Relaxed crystal structures

Cu2SiTe2S (Imm2), relaxed in r2SCAN+rVV10:
{"group": "Imm2", "cell": {"a": 4.042, "b": 12.077, "c": 5.531}, "sites": [["Cu", "4d", 0, 0.3518, 0], ["Si", "2a", 0, 0, 0.0424], ["Te", "4d", 0, 0.1671, 0.7713], ["S", "2b", 0, 0.5, 0.75]]}

Cu2SnTe2S (Imm2), relaxed in r2SCAN+rVV10:
{"group": "Imm2", "cell": {"a": 4.246, "b": 12.511, "c": 5.694}, "sites": [["Cu", "4d", 0, 0.3463, 0], ["Sn", "2a", 0, 0, 0.0346], ["Te", "4d", 0, 0.1774, 0.7427], ["S", "2b", 0, 0.5, 0.7906]]}

Cu2SiSe2S (Imm2), relaxed in r2SCAN+rVV10:
{"group": "Imm2", "cell": {"a": 3.769, "b": 11.364, "c": 5.395}, "sites": [["Cu", "4d", 0, 0.3471, 0], ["Si", "2a", 0, 0, -0.0071], ["Se", "4d", 0, 0.166, 0.7665], ["S", "2b", 0, 0.5, 0.7352]]}
